Relaxed structures from a DFT study of gaseous Ir(NH3); name: ammineiridium

They can include metastable forms and fragments. An ion may have rearranged or come apart. Learned potentials proposed many of the starting structures.

The neutral form of Ir(NH3) (3 H, 1 Ir and 1 N atoms, doublet), relaxed in ωB97X-D3(BJ):
5
pbc="F F F"
Ir -0.757 -1.116 1.224
N 0.077 0.114 -0.125
H -0.605 0.787 -0.47
H 0.434 -0.414 -0.919
H 0.851 0.628 0.29

The cation of Ir(NH3) (3 H, 1 Ir and 1 N atoms, charge +1, triplet), relaxed in ωB97X-D3(BJ):
5
pbc="F F F"
Ir -0.774 -1.128 1.28
N 0.075 0.109 -0.124
H -0.591 0.792 -0.487
H 0.431 -0.411 -0.926
H 0.86 0.638 0.257

The anion of Ir(NH3) (3 H, 1 Ir and 1 N atoms, charge -1, triplet), relaxed in ωB97X-D3(BJ):
5
pbc="F F F"
Ir -0.609 -1.491 2.079
N 0.03 0.495 -0.789
H 0.337 1.193 -0.117
H 0.841 -0.1 -0.934
H -0.599 -0.097 -0.238
